Relaxed surfaces of Te3Sb4As2 (R-3m)

Miller indices refer to the conventional cell with roughly a = 4.2 Å, c = 55.3 Å. A slab's termination, or an adsorbate's site, needn't be the most stable one. Unless it was free, the lattice is the bulk crystal's, which may come from another functional.

A (0001) slab (2 As, 4 Sb and 3 Te atoms), relaxed in r2SCAN+D4 with the first 4 atoms held:
9
Lattice="4.1148 0 0 -2.0574 3.5636 0 0 0 30.4587" pbc="T T F"
Sb 0 0 13.026
Te 0 2.376 14.794
As 2.057 1.188 17.389
Sb 0 0 18.778
Te 0 0 7.152
Sb 0 2.376 8.912
Te 2.057 1.188 10.966
Sb 2.057 1.188 21.989
As 0 0 23.383

A (0001) slab (2 As, 4 Sb and 3 Te atoms), relaxed in r2SCAN+D4:
9
Lattice="4.1148 0 0 -2.0574 3.5636 0 0 0 29.902" pbc="T T F"
Sb 0 0 7.108
As 0 2.376 8.502
Te 2.057 1.188 11.131
Sb 0 0 12.897
Te 0 2.376 14.951
Sb 2.057 1.188 17.005
Te 0 0 18.771
As 0 2.376 21.4
Sb 2.057 1.188 22.794
